Relaxed structures from a DFT study of S substituting for Ru at the coincidence interface of RuAl(110) with Ti-terminated TiN(111)

They can include metastable forms and reference structures, such as a clean host or a free molecule. Learned potentials proposed many of the starting structures, and made any amorphous part.

A periodic cell (Al78N63Ru77STi84), relaxed in r2SCAN with the first 68 atoms held:
303
Lattice="-2.9827 8.4365 0 -17.8964 -4.2182 0 0.049 0.2962 22.4024" pbc="T T T"
N -12.57 -0.913 18.349
N -15.535 -0.338 18.343
N -14.607 4.693 18.337
N -14.542 -3.151 18.364
N -17.485 -2.55 18.403
N -9.612 -1.518 18.416
N -18.515 0.248 18.357
N -7.617 0.705 18.439
N -10.617 1.309 18.4
N -13.598 1.882 18.378
N -16.556 2.457 18.387
N -19.497 3.048 18.406
N -8.658 3.514 18.415
N -11.647 4.104 18.364
N -3.623 5.074 18.389
N -6.622 5.694 18.447
N -4.571 7.875 18.431
N -4.587 0.071 18.464
N -2.596 2.283 18.455
N -5.631 2.909 18.454
N -9.627 6.313 18.472
Ti -12.896 -2.577 19.523
Ti -15.791 -1.997 19.533
Ti -11.995 2.434 19.497
Ti -0.883 2.808 19.515
Ti -14.958 3.036 19.514
Ti -12.997 5.222 19.54
Ti -4.922 6.165 19.546
Ti -7.98 -0.923 19.558
Ti -10.929 -0.317 19.562
Ti -13.887 0.222 19.587
Ti -2.849 0.608 19.623
Ti -16.855 0.752 19.596
Ti -5.904 1.201 19.615
Ti -8.972 1.828 19.593
Ti -3.946 3.429 19.582
Ti -17.883 3.623 19.553
Ti -7.011 4.033 19.61
Ti -10.038 4.619 19.611
Ti -1.94 5.539 19.564
Ti -7.95 6.827 19.589
Ti -2.895 8.449 19.572
Ru -15.34 4.634 21.64
Ru -18.453 4.808 21.649
Ru -12.335 0.42 21.672
Ru -9.36 0.365 21.673
Ru -15.378 0.53 21.69
Ru -18.414 0.641 21.697
Ru -0.652 0.641 21.748
Ru -12.19 4.625 21.726
Ru -3.452 4.836 21.716
Ru -6.486 0.363 21.788
Ru -9.165 4.659 21.817
Ru -6.302 4.822 21.774
Al -10.859 -1.746 21.929
Al -13.932 -1.593 21.899
Al -17.003 -1.483 21.92
Ru -3.638 0.549 21.852
Al -13.752 2.548 21.922
Al -10.732 2.527 21.921
Al -16.845 2.63 21.941
Al -7.798 2.546 21.99
Al -4.996 2.647 22.024
Al -2.088 2.718 21.974
Al -19.919 2.755 21.967
Al -10.791 6.669 22.092
Al -4.99 6.977 22.1
Al -7.888 6.814 22.215
Al -16.943 -3.947 1.533
Ru -15.439 -1.874 1.532
Ru -12.417 -1.931 1.523
Al -13.902 0.192 1.487
Al -10.898 0.161 1.504
Al -16.926 0.251 1.505
Ru -15.392 2.314 1.536
Ru -12.377 2.278 1.55
Al -16.911 4.441 1.484
Al -13.881 4.385 1.499
Al -2.019 4.49 1.54
Ru -9.421 -1.956 1.598
Ru -18.433 -1.835 1.586
Al -7.945 0.18 1.599
Al -2.031 0.274 1.621
Ru -9.404 2.283 1.594
Ru -6.451 2.315 1.641
Ru -18.416 2.368 1.56
Ru -3.498 2.362 1.628
Al -10.876 4.369 1.591
Al -4.952 4.459 1.615
Ru -3.497 6.608 1.635
Al -5.001 0.225 1.671
Al -7.887 4.409 1.654
Ru -9.43 6.498 1.731
Ru -6.449 6.573 1.735
Al -13.907 -1.893 3.64
Ru -18.399 0.236 3.643
Ru -15.405 0.217 3.603
Ru -12.405 0.207 3.603
Al -13.908 2.318 3.642
Ru -18.384 4.449 3.633
Ru -15.401 4.429 3.612
Al -16.9 -1.879 3.677
Al -10.923 -1.903 3.678
Ru -9.425 0.201 3.664
Ru -6.448 0.209 3.735
Ru -3.466 0.235 3.746
Ru -0.487 0.244 3.693
Al -19.873 2.349 3.72
Al -16.896 2.332 3.66
Al -10.903 2.317 3.695
Al -1.986 2.344 3.736
Ru -12.414 4.417 3.651
Ru -9.417 4.424 3.717
Ru -6.428 4.442 3.738
Ru -3.463 4.458 3.702
Al -7.931 2.32 3.752
Al -4.951 2.335 3.765
Al -10.935 6.534 3.775
Al -7.93 6.548 3.829
Al -4.939 6.563 3.802
Al -16.892 0.212 5.701
Al -13.898 0.221 5.671
Al -10.919 0.241 5.709
Ru -12.434 2.351 5.746
Al -16.877 4.434 5.735
Al -13.916 4.452 5.734
Ru -18.362 -1.903 5.816
Ru -15.379 -1.899 5.758
Ru -12.405 -1.88 5.759
Ru -9.438 -1.873 5.825
Al -7.914 0.236 5.796
Al -1.951 0.219 5.833
Ru -18.369 2.318 5.803
Ru -15.4 2.326 5.76
Ru -9.417 2.351 5.842
Al -19.846 4.433 5.775
Al -10.94 4.449 5.77
Al -7.922 4.446 5.828
Al -4.933 4.443 5.841
Al -1.961 4.429 5.786
Al -4.94 0.224 5.855
Ru -6.425 2.343 5.867
Ru -3.447 2.326 5.87
Ru -3.434 6.543 5.864
Ru -9.428 6.556 5.883
Ru -6.425 6.556 5.894
Al -13.848 -1.891 7.839
Ru -15.383 0.195 7.767
Ru -12.4 0.277 7.779
Al -13.939 2.358 7.848
Al -10.987 2.396 7.829
Al -16.819 -1.939 7.89
Al -10.924 -1.845 7.901
Ru -18.336 0.168 7.871
Ru -0.42 0.178 7.929
Ru -9.422 0.287 7.856
Al -16.879 2.314 7.89
Ru -18.335 4.412 7.885
Ru -3.417 4.415 7.942
Ru -15.378 4.454 7.87
Ru -12.427 4.48 7.891
Ru -9.463 4.498 7.915
Ru -3.413 0.218 7.976
Ru -6.424 0.268 7.964
Al -19.816 2.289 7.97
Al -4.918 2.34 8.001
Al -1.909 2.289 7.975
Al -7.91 2.381 7.972
Ru -6.444 4.464 7.951
Al -4.914 6.531 8
Al -10.933 6.639 7.969
Al -7.924 6.587 8.005
Al -13.902 0.245 9.7
Al -16.791 0.097 9.809
Al -10.978 0.372 9.768
Al -1.874 4.318 9.943
Al -19.713 4.354 9.948
Al -16.799 4.413 9.895
Al -13.986 4.53 9.922
Al -7.986 4.51 9.948
Al -11.12 4.751 9.915
Al -1.815 0.127 9.999
Al -4.876 0.221 10.016
Al -7.873 0.382 9.959
Al -4.935 4.463 9.96
Ru -15.174 -1.922 10.073
Ru -12.329 -1.743 10.149
Ru -15.464 2.246 10.124
Ru -12.61 2.394 10.126
Ru -18.157 -1.994 10.164
Ru -9.465 -1.61 10.22
Ru -18.337 2.229 10.199
Ru -3.382 6.439 10.218
Ru -6.417 6.547 10.219
Ru -9.44 6.61 10.218
Ru -3.335 2.265 10.256
Ru -6.377 2.443 10.253
S -10.244 2.73 10.681
Ti -12.981 -2.581 12.312
Ti -16.022 -1.988 12.291
Ti -7.955 -1.059 12.33
Ti -13.92 0.228 12.333
Ti -1.061 2.818 12.338
Ti -14.84 3.024 12.31
Ti -17.908 3.631 12.33
Ti -4.986 6.306 12.321
Ti -7.962 6.826 12.326
Ti -10.927 -0.475 12.381
Ti -3.073 0.612 12.38
Ti -16.939 0.884 12.364
Ti -5.992 1.186 12.372
Ti -8.878 1.804 12.375
Ti -11.875 2.427 12.449
Ti -3.965 3.421 12.356
Ti -6.889 4.015 12.386
Ti -9.867 4.597 12.412
Ti -12.9 5.243 12.355
Ti -2.009 5.734 12.353
Ti -3.062 8.465 12.402
N -16.272 -3.663 13.465
N -11.263 -2.087 13.497
N -14.288 -1.452 13.464
N -17.282 -0.822 13.487
N -9.261 0.137 13.502
N -12.239 0.726 13.485
N -1.379 1.166 13.51
N -15.241 1.362 13.473
N -4.332 1.761 13.538
N -18.226 1.98 13.526
N -13.211 3.558 13.533
N -2.353 4.006 13.505
N -16.224 4.146 13.464
N -5.293 4.594 13.518
N -8.251 5.169 13.531
N -11.229 5.743 13.511
N -6.297 -0.478 13.557
N -7.26 2.359 13.556
N -10.214 2.952 13.603
N -3.33 6.805 13.56
N -6.312 7.389 13.568
Ti -14.606 -3.137 14.648
Ti -17.576 -2.523 14.688
Ti -9.578 -1.541 14.702
Ti -12.593 -0.934 14.688
Ti -15.592 -0.324 14.672
Ti -18.583 0.296 14.702
Ti -7.624 0.672 14.735
Ti -10.576 1.263 14.727
Ti -13.575 1.86 14.685
Ti -2.655 2.294 14.717
Ti -16.551 2.49 14.677
Ti -19.538 3.112 14.709
Ti -14.58 4.697 14.684
Ti -3.648 5.129 14.717
Ti -6.622 5.709 14.724
Ti -9.594 6.297 14.724
Ti -4.641 7.93 14.746
Ti -4.647 0.083 14.766
Ti -5.618 2.888 14.751
Ti -8.589 3.493 14.762
Ti -11.579 4.106 14.754
N -12.92 -2.609 15.918
N -15.894 -2.005 15.926
N -10.929 -0.394 15.944
N -13.917 0.203 15.92
N -16.892 0.806 15.929
N -11.924 2.414 15.949
N -14.91 3.013 15.925
N -17.883 3.623 15.934
N -12.919 5.239 15.946
N -7.938 -0.99 15.98
N -2.979 0.621 15.991
N -5.957 1.222 16
N -8.932 1.818 15.978
N -0.986 2.821 15.955
N -3.974 3.427 15.978
N -6.951 4.039 15.995
N -9.929 4.644 15.984
N -1.978 5.635 15.958
N -4.965 6.246 15.985
N -7.942 6.847 16
N -2.971 8.45 15.961
Ti -11.243 -2.056 17.174
Ti -14.221 -1.467 17.15
Ti -17.211 -0.877 17.169
Ti -6.282 -0.451 17.239
Ti -9.281 0.164 17.218
Ti -12.267 0.759 17.193
Ti -1.296 1.139 17.227
Ti -15.229 1.344 17.194
Ti -18.202 1.921 17.199
Ti -7.273 2.355 17.239
Ti -10.276 2.965 17.198
Ti -13.271 3.557 17.162
Ti -2.317 3.939 17.207
Ti -16.235 4.159 17.159
Ti -5.308 4.562 17.235
Ti -19.197 4.758 17.194
Ti -11.269 5.782 17.229
Ti -3.274 6.753 17.212
Ti -6.268 7.376 17.246
Ti -4.272 1.753 17.269
Ti -8.298 5.193 17.258

A periodic cell (Al78N63Ru77STi84), relaxed in r2SCAN with the first 68 atoms held:
303
Lattice="-2.9827 8.4365 0 -17.8964 -4.2182 0 0.049 0.2962 22.4024" pbc="T T T"
N -12.57 -0.913 18.349
N -15.535 -0.338 18.343
N -14.607 4.693 18.337
N -14.542 -3.151 18.364
N -17.485 -2.55 18.403
N -9.612 -1.518 18.416
N -18.515 0.248 18.357
N -7.617 0.705 18.439
N -10.617 1.309 18.4
N -13.598 1.882 18.378
N -16.556 2.457 18.387
N -19.497 3.048 18.406
N -8.658 3.514 18.415
N -11.647 4.104 18.364
N -3.623 5.074 18.389
N -6.622 5.694 18.447
N -4.571 7.875 18.431
N -4.587 0.071 18.464
N -2.596 2.283 18.455
N -5.631 2.909 18.454
N -9.627 6.313 18.472
Ti -12.896 -2.577 19.523
Ti -15.791 -1.997 19.533
Ti -11.995 2.434 19.497
Ti -0.883 2.808 19.515
Ti -14.958 3.036 19.514
Ti -12.997 5.222 19.54
Ti -4.922 6.165 19.546
Ti -7.98 -0.923 19.558
Ti -10.929 -0.317 19.562
Ti -13.887 0.222 19.587
Ti -2.849 0.608 19.623
Ti -16.855 0.752 19.596
Ti -5.904 1.201 19.615
Ti -8.972 1.828 19.593
Ti -3.946 3.429 19.582
Ti -17.883 3.623 19.553
Ti -7.011 4.033 19.61
Ti -10.038 4.619 19.611
Ti -1.94 5.539 19.564
Ti -7.95 6.827 19.589
Ti -2.895 8.449 19.572
Ru -15.34 4.634 21.64
Ru -18.453 4.808 21.649
Ru -12.335 0.42 21.672
Ru -9.36 0.365 21.673
Ru -15.378 0.53 21.69
Ru -18.414 0.641 21.697
Ru -0.652 0.641 21.748
Ru -12.19 4.625 21.726
Ru -3.452 4.836 21.716
Ru -6.486 0.363 21.788
Ru -9.165 4.659 21.817
Ru -6.302 4.822 21.774
Al -10.859 -1.746 21.929
Al -13.932 -1.593 21.899
Al -17.003 -1.483 21.92
Ru -3.638 0.549 21.852
Al -13.752 2.548 21.922
Al -10.732 2.527 21.921
Al -16.845 2.63 21.941
Al -7.798 2.546 21.99
Al -4.996 2.647 22.024
Al -2.088 2.718 21.974
Al -19.919 2.755 21.967
Al -10.791 6.669 22.092
Al -4.99 6.977 22.1
Al -7.888 6.814 22.215
Al -16.951 -3.956 1.53
Ru -15.446 -1.883 1.531
Ru -12.425 -1.939 1.523
Al -16.935 0.243 1.505
Al -13.911 0.184 1.487
Al -10.91 0.153 1.503
Ru -15.399 2.305 1.539
Ru -12.388 2.269 1.548
Al -16.918 4.432 1.488
Al -13.891 4.378 1.5
Al -2.028 4.48 1.541
Ru -9.43 -1.967 1.598
Ru -18.44 -1.845 1.583
Al -7.957 0.171 1.595
Al -2.041 0.264 1.62
Ru -9.414 2.277 1.593
Ru -6.46 2.307 1.641
Ru -3.508 2.349 1.63
Ru -18.424 2.359 1.558
Al -10.886 4.363 1.593
Al -4.962 4.448 1.619
Ru -3.505 6.595 1.635
Al -5.012 0.215 1.673
Al -7.901 4.401 1.66
Ru -9.44 6.491 1.732
Ru -6.458 6.56 1.737
Al -13.925 -1.912 3.64
Ru -18.416 0.218 3.644
Ru -15.423 0.202 3.603
Ru -12.426 0.187 3.604
Ru -18.403 4.432 3.632
Ru -15.414 4.412 3.616
Al -16.917 -1.897 3.675
Al -10.94 -1.919 3.675
Ru -9.446 0.191 3.66
Ru -6.474 0.196 3.734
Ru -3.483 0.21 3.745
Ru -0.502 0.221 3.689
Al -19.889 2.327 3.719
Al -16.916 2.316 3.657
Al -13.918 2.301 3.653
Al -10.938 2.301 3.681
Al -1.998 2.321 3.73
Ru -12.433 4.403 3.658
Ru -9.444 4.412 3.724
Ru -6.449 4.425 3.744
Ru -3.479 4.435 3.704
Al -7.948 2.308 3.751
Al -4.974 2.315 3.772
Al -10.956 6.52 3.775
Al -7.952 6.529 3.835
Al -4.956 6.539 3.805
Al -16.917 0.186 5.702
Al -13.929 0.201 5.67
Al -10.941 0.213 5.713
Al -16.904 4.412 5.731
Al -13.932 4.426 5.747
Ru -18.385 -1.932 5.816
Ru -15.407 -1.923 5.757
Ru -12.43 -1.904 5.759
Ru -9.468 -1.888 5.824
Al -7.977 0.223 5.799
Al -4.953 0.201 5.841
Al -1.97 0.18 5.827
Ru -18.394 2.291 5.802
Ru -15.429 2.306 5.756
Ru -12.446 2.327 5.769
Ru -9.483 2.337 5.798
Al -19.873 4.404 5.773
Al -10.966 4.445 5.8
Al -7.977 4.426 5.831
Al -4.948 4.402 5.843
Al -1.987 4.399 5.795
Ru -6.46 2.314 5.889
Ru -3.459 2.292 5.858
Ru -9.466 6.547 5.889
Ru -6.449 6.512 5.9
Ru -3.456 6.508 5.863
Al -13.884 -1.921 7.832
Ru -15.422 0.167 7.772
Ru -12.444 0.242 7.766
Al -13.982 2.33 7.843
Al -16.853 -1.973 7.89
Al -10.948 -1.879 7.9
Ru -18.366 0.136 7.873
Ru -0.453 0.136 7.928
Ru -6.464 0.226 7.938
Ru -9.478 0.27 7.886
Al -16.912 2.282 7.889
Al -11.006 2.375 7.897
Al -8.048 2.351 7.883
Ru -18.37 4.378 7.88
Ru -15.422 4.422 7.864
Ru -12.47 4.459 7.911
Ru -3.438 0.168 7.966
Al -19.85 2.246 7.968
Al -4.913 2.282 7.986
Al -1.937 2.251 7.968
Ru -6.486 4.408 7.954
Ru -3.458 4.363 7.961
Ru -9.489 4.458 7.954
Al -4.935 6.477 8.004
Al -10.99 6.572 7.979
Al -7.962 6.552 8
Al -13.943 0.217 9.695
Al -16.836 0.047 9.822
Al -11.055 0.352 9.807
Al -8.066 0.257 9.908
Al -19.745 4.305 9.943
Al -1.89 4.288 9.947
Al -16.833 4.384 9.892
Al -14.037 4.482 9.922
Al -1.839 0.057 10.006
Al -4.823 0.16 9.999
Al -4.963 4.342 9.972
Al -11.1 4.526 9.994
Al -8.152 4.623 9.982
Ru -15.208 -1.959 10.062
Ru -12.368 -1.771 10.118
Ru -15.53 2.208 10.142
Ru -12.668 2.374 10.09
Ru -18.193 -2.051 10.168
Ru -9.512 -1.792 10.224
Ru -18.371 2.198 10.198
Ru -9.695 2.406 10.194
Ru -6.435 6.44 10.216
Ru -3.412 6.377 10.217
Ru -9.505 6.717 10.222
Ru -3.331 2.234 10.267
S -7.29 2.465 10.684
Ti -12.955 -2.582 12.299
Ti -16.007 -1.989 12.292
Ti -13.892 0.229 12.322
Ti -11.8 2.435 12.301
Ti -1.038 2.823 12.34
Ti -14.83 3.022 12.304
Ti -17.894 3.63 12.334
Ti -12.874 5.226 12.326
Ti -1.996 5.739 12.347
Ti -4.979 6.292 12.319
Ti -7.955 6.839 12.327
Ti -7.931 -1.057 12.362
Ti -10.878 -0.453 12.357
Ti -3.074 0.622 12.375
Ti -16.915 0.894 12.369
Ti -5.974 1.22 12.357
Ti -3.937 3.444 12.382
Ti -9.86 4.633 12.437
Ti -3.063 8.468 12.401
Ti -8.876 1.836 12.459
Ti -6.88 4.049 12.45
N -12.217 0.743 13.444
N -16.26 -3.662 13.46
N -11.242 -2.084 13.475
N -14.27 -1.45 13.451
N -17.266 -0.817 13.486
N -6.283 -0.439 13.543
N -9.243 0.134 13.514
N -1.372 1.17 13.511
N -15.215 1.362 13.47
N -4.315 1.78 13.548
N -18.214 1.983 13.528
N -13.184 3.539 13.499
N -2.33 4.013 13.518
N -16.209 4.148 13.46
N -8.235 5.18 13.545
N -11.227 5.752 13.518
N -7.238 2.37 13.625
N -10.203 2.962 13.572
N -5.269 4.61 13.554
N -3.322 6.811 13.557
N -6.303 7.399 13.566
Ti -14.587 -3.134 14.644
Ti -17.563 -2.52 14.687
Ti -9.576 -1.544 14.701
Ti -12.577 -0.932 14.673
Ti -15.573 -0.32 14.669
Ti -18.561 0.304 14.705
Ti -10.582 1.274 14.707
Ti -13.545 1.864 14.656
Ti -2.638 2.296 14.728
Ti -16.535 2.493 14.678
Ti -19.525 3.117 14.709
Ti -11.565 4.095 14.725
Ti -14.571 4.703 14.675
Ti -3.638 5.138 14.72
Ti -6.616 5.728 14.738
Ti -9.573 6.304 14.732
Ti -4.631 7.935 14.748
Ti -4.639 0.097 14.761
Ti -7.603 0.678 14.759
Ti -5.606 2.898 14.768
Ti -8.573 3.514 14.782
N -12.908 -2.605 15.909
N -15.884 -2.004 15.922
N -10.924 -0.392 15.938
N -13.903 0.207 15.91
N -16.88 0.808 15.929
N -11.917 2.416 15.938
N -14.895 3.014 15.916
N -17.874 3.626 15.932
N -12.913 5.235 15.939
N -7.934 -0.987 15.982
N -2.972 0.624 15.994
N -5.947 1.228 16.006
N -8.932 1.823 15.987
N -0.976 2.823 15.955
N -3.963 3.432 15.985
N -6.941 4.047 16.006
N -9.927 4.65 15.984
N -1.969 5.639 15.959
N -4.955 6.254 15.991
N -7.935 6.856 16.005
N -2.965 8.453 15.96
Ti -14.213 -1.466 17.144
Ti -11.243 -2.055 17.172
Ti -17.206 -0.876 17.169
Ti -6.28 -0.45 17.241
Ti -9.283 0.164 17.22
Ti -12.262 0.758 17.184
Ti -1.29 1.141 17.229
Ti -15.222 1.346 17.19
Ti -18.197 1.922 17.199
Ti -7.273 2.357 17.247
Ti -10.275 2.965 17.197
Ti -13.267 3.557 17.152
Ti -2.313 3.942 17.208
Ti -16.23 4.163 17.155
Ti -5.303 4.567 17.242
Ti -19.194 4.759 17.193
Ti -11.268 5.784 17.223
Ti -3.269 6.758 17.218
Ti -6.264 7.381 17.25
Ti -4.268 1.754 17.272
Ti -8.295 5.196 17.263

A periodic cell (Al78N63Ru77STi84), relaxed in r2SCAN with the first 68 atoms held:
303
Lattice="-2.9827 8.4365 0 -17.8964 -4.2182 0 0.049 0.2962 22.4024" pbc="T T T"
N -12.57 -0.913 18.349
N -15.535 -0.338 18.343
N -14.607 4.693 18.337
N -14.542 -3.151 18.364
N -17.485 -2.55 18.403
N -9.612 -1.518 18.416
N -18.515 0.248 18.357
N -7.617 0.705 18.439
N -10.617 1.309 18.4
N -13.598 1.882 18.378
N -16.556 2.457 18.387
N -19.497 3.048 18.406
N -8.658 3.514 18.415
N -11.647 4.104 18.364
N -3.623 5.074 18.389
N -6.622 5.694 18.447
N -4.571 7.875 18.431
N -4.587 0.071 18.464
N -2.596 2.283 18.455
N -5.631 2.909 18.454
N -9.627 6.313 18.472
Ti -12.896 -2.577 19.523
Ti -15.791 -1.997 19.533
Ti -11.995 2.434 19.497
Ti -0.883 2.808 19.515
Ti -14.958 3.036 19.514
Ti -12.997 5.222 19.54
Ti -4.922 6.165 19.546
Ti -7.98 -0.923 19.558
Ti -10.929 -0.317 19.562
Ti -13.887 0.222 19.587
Ti -2.849 0.608 19.623
Ti -16.855 0.752 19.596
Ti -5.904 1.201 19.615
Ti -8.972 1.828 19.593
Ti -3.946 3.429 19.582
Ti -17.883 3.623 19.553
Ti -7.011 4.033 19.61
Ti -10.038 4.619 19.611
Ti -1.94 5.539 19.564
Ti -7.95 6.827 19.589
Ti -2.895 8.449 19.572
Ru -15.34 4.634 21.64
Ru -18.453 4.808 21.649
Ru -12.335 0.42 21.672
Ru -9.36 0.365 21.673
Ru -15.378 0.53 21.69
Ru -18.414 0.641 21.697
Ru -0.652 0.641 21.748
Ru -12.19 4.625 21.726
Ru -3.452 4.836 21.716
Ru -6.486 0.363 21.788
Ru -9.165 4.659 21.817
Ru -6.302 4.822 21.774
Al -10.859 -1.746 21.929
Al -13.932 -1.593 21.899
Al -17.003 -1.483 21.92
Ru -3.638 0.549 21.852
Al -13.752 2.548 21.922
Al -10.732 2.527 21.921
Al -16.845 2.63 21.941
Al -7.798 2.546 21.99
Al -4.996 2.647 22.024
Al -2.088 2.718 21.974
Al -19.919 2.755 21.967
Al -10.791 6.669 22.092
Al -4.99 6.977 22.1
Al -7.888 6.814 22.215
Al -16.958 -3.935 1.527
Ru -15.449 -1.861 1.53
Ru -12.424 -1.919 1.522
Al -13.909 0.202 1.491
Al -10.907 0.171 1.507
Al -16.938 0.261 1.503
Ru -15.399 2.324 1.536
Al -13.889 4.394 1.499
Al -16.922 4.451 1.484
Al -2.036 4.5 1.538
Ru -9.429 -1.946 1.598
Ru -18.447 -1.824 1.583
Al -7.958 0.188 1.601
Al -2.049 0.284 1.619
Ru -12.384 2.286 1.551
Ru -9.414 2.293 1.596
Ru -6.465 2.327 1.643
Ru -18.428 2.38 1.554
Ru -3.514 2.371 1.63
Al -10.882 4.379 1.592
Al -4.97 4.468 1.619
Ru -3.512 6.617 1.634
Al -5.018 0.234 1.675
Al -7.902 4.42 1.66
Ru -9.442 6.51 1.732
Ru -6.463 6.583 1.736
Al -13.927 -1.872 3.64
Ru -15.426 0.237 3.601
Ru -12.416 0.223 3.61
Ru -18.425 0.256 3.635
Al -13.917 2.336 3.646
Al -16.92 2.356 3.646
Ru -18.412 4.472 3.624
Ru -15.415 4.451 3.606
Al -16.927 -1.859 3.673
Al -10.937 -1.885 3.677
Ru -9.444 0.221 3.673
Ru -6.48 0.231 3.744
Ru -3.498 0.252 3.749
Ru -0.517 0.262 3.686
Al -10.919 2.332 3.693
Al -19.904 2.367 3.708
Al -2.015 2.361 3.736
Ru -12.424 4.435 3.65
Ru -9.44 4.442 3.728
Ru -6.461 4.458 3.749
Ru -3.494 4.473 3.703
Al -7.956 2.339 3.759
Al -4.984 2.352 3.775
Al -10.955 6.553 3.775
Al -7.959 6.567 3.833
Al -4.973 6.579 3.8
Al -16.938 0.247 5.69
Al -13.92 0.259 5.664
Al -10.934 0.262 5.739
Ru -15.431 2.366 5.742
Al -16.922 4.469 5.709
Al -13.918 4.474 5.715
Ru -18.402 -1.873 5.812
Ru -15.417 -1.865 5.75
Ru -12.428 -1.844 5.754
Ru -9.462 -1.841 5.83
Al -1.988 0.243 5.827
Al -7.972 0.262 5.83
Ru -18.413 2.352 5.774
Ru -12.432 2.377 5.754
Ru -9.46 2.379 5.843
Al -19.887 4.463 5.766
Al -10.959 4.485 5.798
Al -4.978 4.461 5.846
Al -1.998 4.453 5.782
Al -4.983 0.252 5.862
Ru -3.49 2.347 5.874
Ru -6.478 2.364 5.889
Al -7.973 4.476 5.853
Ru -9.469 6.591 5.893
Ru -6.469 6.575 5.902
Ru -3.481 6.564 5.852
Al -13.896 -1.827 7.828
Ru -15.431 0.256 7.75
Ru -12.453 0.316 7.785
Al -16.923 2.365 7.82
Al -13.964 2.408 7.8
Ru -15.411 4.52 7.816
Al -16.873 -1.901 7.87
Al -10.941 -1.785 7.912
Ru -18.384 0.226 7.875
Ru -0.472 0.209 7.919
Ru -9.474 0.326 7.92
Al -19.888 2.327 7.92
Al -11.01 2.43 7.91
Ru -18.37 4.448 7.885
Ru -3.473 4.428 7.939
Ru -12.474 4.52 7.897
Ru -3.463 0.231 7.971
Ru -6.481 0.288 7.982
Al -1.959 2.317 7.966
Al -8 2.413 8.006
Al -4.975 2.353 8.02
Ru -9.506 4.518 7.952
Ru -6.491 4.479 7.969
Al -4.957 6.547 8
Al -10.981 6.641 7.996
Al -7.981 6.6 8.016
Al -13.952 0.328 9.704
Al -16.886 0.115 9.769
Al -11.059 0.428 9.838
Al -16.861 4.625 9.829
Al -1.96 4.313 9.944
Al -19.767 4.428 9.934
Al -14.012 4.608 9.889
Al -1.864 0.138 9.986
Al -4.922 0.232 10.011
Al -7.985 0.398 9.99
Al -8.092 4.54 9.989
Al -4.989 4.455 9.969
Al -11.102 4.579 9.987
Ru -15.267 -1.77 10.059
Ru -12.381 -1.712 10.132
Ru -18.508 2.262 10.132
Ru -12.716 2.456 10.098
Ru -18.225 -1.972 10.153
Ru -9.492 -1.691 10.242
Ru -9.652 2.466 10.186
Ru -6.464 6.547 10.222
Ru -3.441 6.459 10.211
Ru -9.503 6.67 10.233
Ru -3.4 2.266 10.259
Ru -6.5 2.455 10.277
S -16.315 2.37 10.712
Ti -12.924 -2.605 12.317
Ti -16.004 -2.012 12.305
Ti -7.921 -1.07 12.346
Ti -11.793 2.42 12.297
Ti -1.057 2.816 12.347
Ti -14.809 2.99 12.348
Ti -12.861 5.195 12.314
Ti -4.985 6.301 12.319
Ti -7.951 6.831 12.324
Ti -10.852 -0.484 12.353
Ti -13.807 0.152 12.352
Ti -3.068 0.611 12.385
Ti -16.93 0.853 12.426
Ti -5.965 1.189 12.386
Ti -8.839 1.824 12.375
Ti -3.961 3.427 12.364
Ti -17.864 3.616 12.357
Ti -6.884 4.015 12.394
Ti -9.843 4.61 12.418
Ti -2.014 5.72 12.363
Ti -3.053 8.455 12.4
N -12.188 0.727 13.447
N -11.22 -2.108 13.479
N -14.259 -1.485 13.461
N -17.263 -0.86 13.497
N -9.236 0.126 13.503
N -1.371 1.158 13.513
N -15.195 1.324 13.456
N -4.318 1.764 13.549
N -18.218 1.972 13.535
N -10.187 2.942 13.547
N -13.172 3.527 13.496
N -2.346 3.999 13.517
N -16.195 4.122 13.49
N -5.287 4.593 13.526
N -19.234 4.752 13.47
N -8.24 5.169 13.535
N -11.219 5.735 13.509
N -6.284 -0.474 13.566
N -7.231 2.358 13.574
N -3.321 6.797 13.56
N -6.305 7.389 13.571
Ti -14.575 -3.142 14.658
Ti -17.561 -2.542 14.692
Ti -9.565 -1.559 14.7
Ti -12.557 -0.949 14.686
Ti -15.552 -0.338 14.678
Ti -18.577 0.279 14.711
Ti -7.614 0.671 14.744
Ti -10.568 1.262 14.69
Ti -13.53 1.849 14.667
Ti -2.646 2.291 14.721
Ti -16.529 2.465 14.711
Ti -19.522 3.103 14.711
Ti -11.562 4.081 14.723
Ti -14.558 4.68 14.68
Ti -3.647 5.126 14.722
Ti -6.618 5.707 14.723
Ti -9.576 6.29 14.73
Ti -4.633 7.924 14.746
Ti -4.641 0.08 14.77
Ti -5.611 2.887 14.758
Ti -8.573 3.493 14.764
N -12.9 -2.617 15.916
N -15.881 -2.017 15.925
N -10.911 -0.398 15.938
N -13.896 0.195 15.916
N -16.878 0.795 15.933
N -11.908 2.406 15.935
N -14.888 3.001 15.919
N -17.871 3.613 15.937
N -12.905 5.228 15.938
N -7.931 -0.994 15.98
N -2.973 0.618 15.993
N -5.949 1.222 16.007
N -8.925 1.817 15.979
N -0.977 2.813 15.957
N -3.966 3.426 15.984
N -6.944 4.039 15.999
N -9.925 4.638 15.98
N -1.971 5.628 15.959
N -4.96 6.245 15.988
N -7.936 6.846 16.005
N -2.964 8.441 15.963
Ti -11.24 -2.061 17.171
Ti -14.21 -1.47 17.153
Ti -17.203 -0.878 17.165
Ti -6.282 -0.452 17.239
Ti -9.279 0.161 17.215
Ti -12.259 0.755 17.183
Ti -1.292 1.138 17.227
Ti -15.219 1.341 17.197
Ti -18.198 1.917 17.204
Ti -7.27 2.354 17.242
Ti -10.271 2.959 17.189
Ti -13.263 3.553 17.15
Ti -2.316 3.938 17.212
Ti -16.229 4.157 17.16
Ti -5.305 4.563 17.237
Ti -19.193 4.753 17.197
Ti -11.267 5.778 17.223
Ti -3.271 6.752 17.214
Ti -6.266 7.375 17.247
Ti -4.269 1.752 17.272
Ti -8.295 5.192 17.259
